Relaxed structures: R-3m Ti8C5(0001) on P63mc AlN(0001)A

1 cell of Ti8C5(0001) on 4 of AlN(0001)A, with [1-210] along [11-20]; the film is strained by +1.4% and +1.4% in the plane and −0.6% along its normal. The learned potential PET-MAD placed the film on the substrate, for up to three pairs of terminations. DFT then relaxed up to 6 Å on each side of the interface, with the rest of the substrate held and the rest of the film rigid, and the same atoms of each slab alone.

The interface (36 Al, 15 C, 36 N and 24 Ti atoms), relaxed in r2SCAN+rVV10:
111
Lattice="6.2031 0 0 -3.1016 5.3721 0 0 0 50.4" pbc="T T F"
N 1.55 0.866 7.091
N -0.026 3.592 7.09
N 3.122 3.594 7.087
Al -1.552 4.475 7.537
Al 0.213 1.912 7.624
Al 2.885 1.915 7.622
Al 1.548 4.227 7.623
N -0.023 1.776 9.478
N 3.123 1.777 9.477
N -1.551 4.476 9.506
N 1.55 4.501 9.477
Al 1.55 0.866 10.052
Al 4.651 0.894 10.078
Al -0.026 3.595 10.052
Al 3.126 3.595 10.052
N 1.551 0.895 11.949
N 4.652 0.895 11.949
N 0 3.581 11.949
N 3.102 3.581 11.949
Al 0 1.791 12.537
Al 3.102 1.791 12.537
Al -1.551 4.477 12.537
Al 1.551 4.477 12.537
N 0 1.791 14.435
N 3.102 1.791 14.435
N -1.551 4.477 14.435
N 1.551 4.477 14.435
Al 1.551 0.895 15.023
Al 4.652 0.895 15.023
Al 0 3.581 15.023
Al 3.102 3.581 15.023
N 1.551 0.895 16.921
N 4.652 0.895 16.921
N 0 3.581 16.921
N 3.102 3.581 16.921
Al 0 1.791 17.509
Al 3.102 1.791 17.509
Al -1.551 4.477 17.509
Al 1.551 4.477 17.509
N 0 1.791 19.407
N 3.102 1.791 19.407
N -1.551 4.477 19.407
N 1.551 4.477 19.407
Al 1.551 0.895 19.995
Al 4.652 0.895 19.995
Al 0 3.581 19.995
Al 3.102 3.581 19.995
N 1.551 0.895 21.892
N 4.652 0.895 21.892
N 0 3.581 21.892
N 3.102 3.581 21.892
Al 0 1.791 22.481
Al 3.102 1.791 22.481
Al -1.551 4.477 22.481
Al 1.551 4.477 22.481
N 0.001 1.79 24.396
N 3.102 1.797 24.376
N -1.556 4.472 24.376
N 1.557 4.472 24.375
Al 1.566 0.886 24.956
Al 4.639 0.885 24.955
Al 0.001 3.597 24.955
Al 3.102 3.581 24.99
N 1.571 0.882 26.849
N 4.635 0.881 26.846
N 0.002 3.602 26.846
N 3.102 3.58 26.92
Al 0 1.789 27.3
Al 3.105 1.773 27.522
Al -1.535 4.48 27.522
Al 1.538 4.482 27.532
N -0.005 1.79 29.116
Ti 1.474 0.936 30.058
Ti 4.699 0.955 30.082
Ti -0.032 3.506 30.082
Ti 3.113 3.572 30.138
C 1.558 2.708 31.275
C 4.635 2.693 31.324
C 3.083 5.35 31.275
C 0.012 5.362 31.258
Ti 3.039 1.74 32.438
Ti 1.526 4.488 32.379
Ti -1.54 4.551 32.438
Ti 0.058 1.753 32.483
C 1.555 0.889 33.732
Ti 0.062 0.016 35.027
Ti 3.058 0.029 35.027
Ti 1.555 2.617 35.026
Ti -1.543 2.678 35.037
C 0.008 1.783 36.188
C 3.11 1.783 36.188
C -1.544 4.469 36.187
C 1.558 4.469 36.19
Ti 1.558 0.887 37.339
Ti -0.052 3.548 37.35
Ti 4.668 0.95 37.35
Ti 3.162 3.536 37.35
C -1.542 2.678 38.641
Ti -0.037 1.811 39.928
Ti 3.148 1.807 39.928
Ti -1.542 4.419 39.928
Ti 1.556 4.47 39.896
C 4.659 0.893 41.081
C 0.003 3.572 41.085
C 3.113 3.572 41.08
C 1.558 0.89 41.164
Ti 4.656 2.677 42.185
Ti 3.012 5.308 42.247
Ti 1.56 2.791 42.251
Ti 0.105 5.31 42.251
C 1.562 4.472 43.378

The strained slab of R-3m Ti8C5(0001) alone (15 C and 24 Ti atoms), relaxed in r2SCAN+rVV10:
39
Lattice="6.2031 0 0 -3.1016 5.3721 0 0 0 26.88" pbc="T T F"
Ti 1.552 0.884 6.834
Ti 4.659 0.923 6.885
Ti -0.03 3.545 6.885
Ti 3.139 3.55 6.886
C 1.555 2.685 7.919
C 0.015 5.353 7.914
C 3.096 5.353 7.919
C 4.658 2.672 8.002
Ti 1.555 4.464 9.097
Ti 0.062 1.744 9.154
Ti 3.05 1.746 9.151
Ti -1.545 4.528 9.15
C 1.558 0.88 10.429
Ti 0.062 0.009 11.71
Ti 3.058 0.022 11.709
Ti 1.555 2.61 11.709
Ti 4.66 2.671 11.719
C 0.008 1.776 12.871
C 3.109 1.775 12.871
C -1.544 4.462 12.869
C 1.558 4.462 12.873
Ti 1.558 0.88 14.021
Ti 4.667 0.943 14.033
Ti -0.052 3.541 14.032
Ti 3.161 3.529 14.033
C -1.543 2.671 15.323
Ti -0.038 1.804 16.611
Ti 3.148 1.8 16.611
Ti -1.543 4.412 16.611
Ti 1.556 4.462 16.578
C 1.558 0.882 17.846
C 4.659 0.886 17.763
C 0.003 3.565 17.768
C 3.112 3.565 17.763
Ti 4.656 2.67 18.867
Ti 1.56 2.784 18.934
Ti 0.104 5.302 18.933
Ti 3.012 5.301 18.929
C 1.562 4.465 20.061

The interface (36 Al, 15 C, 36 N and 24 Ti atoms), relaxed in r2SCAN+rVV10:
111
Lattice="6.2031 0 0 -3.1016 5.3721 0 0 0 50.4" pbc="T T F"
N 1.55 0.866 7.509
N -0.026 3.592 7.508
N 3.122 3.594 7.506
Al 0.213 1.912 8.042
Al 2.885 1.915 8.041
Al 1.548 4.227 8.041
Al -1.552 4.475 7.955
N -0.023 1.776 9.896
N 3.123 1.777 9.895
N -1.551 4.476 9.924
N 1.55 4.501 9.895
Al 1.55 0.866 10.47
Al 4.651 0.894 10.496
Al -0.026 3.595 10.47
Al 3.126 3.595 10.47
N 1.551 0.895 12.367
N 4.652 0.895 12.367
N 0 3.581 12.367
N 3.102 3.581 12.367
Al 0 1.791 12.956
Al 3.102 1.791 12.956
Al -1.551 4.477 12.956
Al 1.551 4.477 12.956
N 0 1.791 14.853
N 3.102 1.791 14.853
N -1.551 4.477 14.853
N 1.551 4.477 14.853
Al 1.551 0.895 15.441
Al 4.652 0.895 15.441
Al 0 3.581 15.441
Al 3.102 3.581 15.441
N 1.551 0.895 17.339
N 4.652 0.895 17.339
N 0 3.581 17.339
N 3.102 3.581 17.339
Al 0 1.791 17.927
Al 3.102 1.791 17.927
Al -1.551 4.477 17.927
Al 1.551 4.477 17.927
N 0 1.791 19.825
N 3.102 1.791 19.825
N -1.551 4.477 19.825
N 1.551 4.477 19.825
Al 1.551 0.895 20.413
Al 4.652 0.895 20.413
Al 0 3.581 20.413
Al 3.102 3.581 20.413
N 1.551 0.895 22.311
N 4.652 0.895 22.311
N 0 3.581 22.311
N 3.102 3.581 22.311
Al 0 1.791 22.899
Al 3.102 1.791 22.899
Al -1.551 4.477 22.899
Al 1.551 4.477 22.899
N -0.004 1.788 24.804
N 3.104 1.788 24.793
N -1.551 4.476 24.806
N 1.549 4.48 24.793
Al 1.555 0.901 25.384
Al 4.646 0.892 25.393
Al 0.007 3.582 25.383
Al 3.092 3.576 25.375
N 1.557 0.907 27.28
N 4.642 0.889 27.314
N 0.014 3.58 27.28
N 3.083 3.57 27.27
Al -1.558 4.472 27.831
Al 0.002 1.792 27.868
Al 3.093 1.797 27.922
Al 1.552 4.466 27.922
N 0.003 1.792 29.722
C -1.567 4.468 29.756
Ti 1.529 0.885 30.704
Ti 4.788 0.975 30.741
Ti -0.021 3.57 30.702
Ti 3.187 3.632 30.79
C 0.035 0.012 31.992
C 3.121 0.012 31.99
C -1.524 2.712 31.992
C 1.578 2.702 32.078
Ti 3.186 1.756 33.107
Ti -1.518 4.498 33.128
Ti 1.562 4.567 33.107
Ti -0.028 1.777 33.177
C 4.672 0.906 34.422
Ti 3.183 0.038 35.726
Ti -0.024 0.051 35.726
Ti 4.676 2.639 35.726
Ti 1.578 2.7 35.736
C 0.027 1.805 36.888
C 3.129 1.805 36.888
C -1.525 4.491 36.89
C 1.577 4.491 36.886
Ti 4.679 0.909 38.038
Ti 1.585 0.972 38.05
Ti 0.079 3.558 38.05
Ti 3.069 3.57 38.049
C 1.579 2.7 39.335
Ti 0.096 1.847 40.613
Ti 3.055 1.848 40.613
Ti 1.577 4.408 40.613
Ti -1.525 4.493 40.687
C 4.678 0.91 41.719
C 1.577 0.904 41.841
C 0.022 3.597 41.84
C 3.132 3.598 41.84
Ti 3.188 0.047 42.876
Ti 6.17 0.047 42.874
Ti 4.679 2.632 42.875
Ti 1.578 2.7 42.939

The strained slab of R-3m Ti8C5(0001) alone (15 C and 24 Ti atoms), relaxed in r2SCAN+rVV10:
39
Lattice="6.2031 0 0 -3.1016 5.3721 0 0 0 26.88" pbc="T T F"
C -1.543 4.483 6.876
Ti 1.559 0.811 7.968
Ti 4.66 0.902 7.996
Ti -0.07 3.633 7.968
Ti 3.188 3.632 7.969
C 1.56 2.692 9.048
C 0.004 0.009 9.106
C 3.114 0.009 9.106
C -1.543 2.688 9.107
Ti -0.031 1.776 10.274
Ti 3.148 1.774 10.274
Ti -1.543 4.483 10.289
Ti 1.559 4.528 10.273
C 4.661 0.901 11.557
Ti 3.166 0.029 12.848
Ti 6.162 0.042 12.847
Ti 4.659 2.631 12.847
Ti 1.561 2.691 12.858
C 0.01 1.796 14.009
C 3.112 1.796 14.009
C -1.541 4.482 14.011
C 1.56 4.482 14.008
Ti 4.662 0.901 15.16
Ti 1.569 0.964 15.171
Ti 0.062 3.549 15.171
Ti 3.052 3.561 15.171
C 1.562 2.691 16.457
Ti 0.08 1.838 17.735
Ti 3.039 1.839 17.735
Ti 1.56 4.399 17.735
Ti -1.542 4.484 17.809
C 4.661 0.902 18.841
C 1.561 0.896 18.962
C 0.006 3.588 18.962
C 3.116 3.589 18.962
Ti 3.171 0.038 19.997
Ti 6.153 0.039 19.996
Ti 4.662 2.623 19.997
Ti 1.561 2.691 20.06

The interface (36 Al, 15 C, 36 N and 24 Ti atoms), relaxed in r2SCAN+rVV10:
111
Lattice="6.2031 0 0 -3.1016 5.3721 0 0 0 50.4" pbc="T T F"
Al 4.652 2.683 7.106
N 4.652 1.018 7.947
N 3.21 3.516 7.95
N -0.111 3.517 7.95
N 1.548 0.893 8.192
Al 1.549 4.474 8.349
Al 0.085 1.739 8.708
Al 3.015 1.738 8.707
Al -1.552 4.575 8.707
N 1.549 4.475 10.365
N -0.009 1.795 10.571
N 3.11 1.794 10.571
N -1.552 4.465 10.571
Al 1.55 0.893 11.125
Al 4.651 0.88 11.107
Al 0.01 3.589 11.107
Al 3.088 3.586 11.105
N 1.551 0.895 13.001
N 4.652 0.895 13.001
N 0 3.581 13.001
N 3.102 3.581 13.001
Al 0 1.791 13.59
Al 3.102 1.791 13.59
Al -1.551 4.477 13.59
Al 1.551 4.477 13.59
N 0 1.791 15.487
N 3.102 1.791 15.487
N -1.551 4.477 15.487
N 1.551 4.477 15.487
Al 1.551 0.895 16.076
Al 4.652 0.895 16.076
Al 0 3.581 16.076
Al 3.102 3.581 16.076
N 1.551 0.895 17.973
N 4.652 0.895 17.973
N 0 3.581 17.973
N 3.102 3.581 17.973
Al 0 1.791 18.561
Al 3.102 1.791 18.561
Al -1.551 4.477 18.561
Al 1.551 4.477 18.561
N 0 1.791 20.459
N 3.102 1.791 20.459
N -1.551 4.477 20.459
N 1.551 4.477 20.459
Al 1.551 0.895 21.047
Al 4.652 0.895 21.047
Al 0 3.581 21.047
Al 3.102 3.581 21.047
N 1.551 0.895 22.945
N 4.652 0.895 22.945
N 0 3.581 22.945
N 3.102 3.581 22.945
Al -0.01 1.796 23.534
Al 3.111 1.796 23.536
Al -1.551 4.465 23.536
Al 1.551 4.477 23.532
N -0.015 1.8 25.431
N 3.115 1.798 25.438
N -1.551 4.462 25.438
N 1.552 4.476 25.412
Al 1.547 0.898 25.903
Al 4.654 0.856 26.067
Al 0.035 3.599 26.067
Al 3.068 3.601 26.066
N 1.543 0.9 27.785
N 4.652 0.902 27.944
N -0.006 3.578 27.945
N 3.113 3.575 27.952
Al 0.002 1.79 28.22
Al 3.092 1.778 28.2
Al -1.544 4.492 28.2
Ti 3.087 3.59 30.117
Ti 4.627 0.889 30.159
Ti -0.007 3.606 30.159
Ti 1.558 0.891 30.253
C 6.189 0.016 31.313
C -1.551 2.686 31.277
C 1.53 2.691 31.313
C 3.096 0.004 31.365
Ti -0.027 1.807 32.462
Ti 3.106 1.869 32.511
Ti -1.616 4.435 32.511
Ti 1.599 4.449 32.481
C 3.09 3.588 33.775
Ti 3.095 0.004 35.072
Ti 1.598 2.715 35.063
Ti 4.594 2.728 35.062
Ti 3.091 5.316 35.062
C -0.008 1.796 36.226
C 3.093 1.795 36.223
C -1.558 4.481 36.224
C 1.544 4.482 36.224
Ti 1.596 0.863 37.386
Ti 4.585 0.874 37.386
Ti 0 3.649 37.386
Ti 3.094 3.586 37.375
C 3.095 0.005 38.676
Ti -0.01 1.796 39.932
Ti 3.095 1.746 39.964
Ti -1.519 4.505 39.964
Ti 1.498 4.51 39.964
C 1.547 0.898 41.116
C 4.64 0.898 41.121
C -0.008 3.591 41.116
C 3.094 3.588 41.199
Ti 3.09 0.004 42.22
Ti -0.006 0.118 42.287
Ti -1.461 2.636 42.287
Ti 1.446 2.635 42.283
C -0.004 1.799 43.414
